Relaxed surfaces of Mg2Al2Se5 (P-3m1)

Miller indices refer to the conventional cell with roughly a = 3.9 Å, c = 16.3 Å. A slab's termination, or an adsorbate's site, needn't be the most stable one. Unless it was free, the lattice is the bulk crystal's, which may come from another functional.

A (0001) slab (2 Al, 2 Mg and 5 Se atoms), relaxed in r2SCAN+rVV10:
9
Lattice="3.8731 0 0 -1.9365 3.3542 0 0 0 27.0072" pbc="T T F"
Se 1.937 1.118 7.16
Al 0 2.236 8.213
Se 0 2.236 10.498
Mg 1.937 1.118 11.916
Se 0 0 13.504
Mg 0 2.236 15.091
Se 1.937 1.118 16.509
Al 1.937 1.118 18.795
Se 0 2.236 19.847
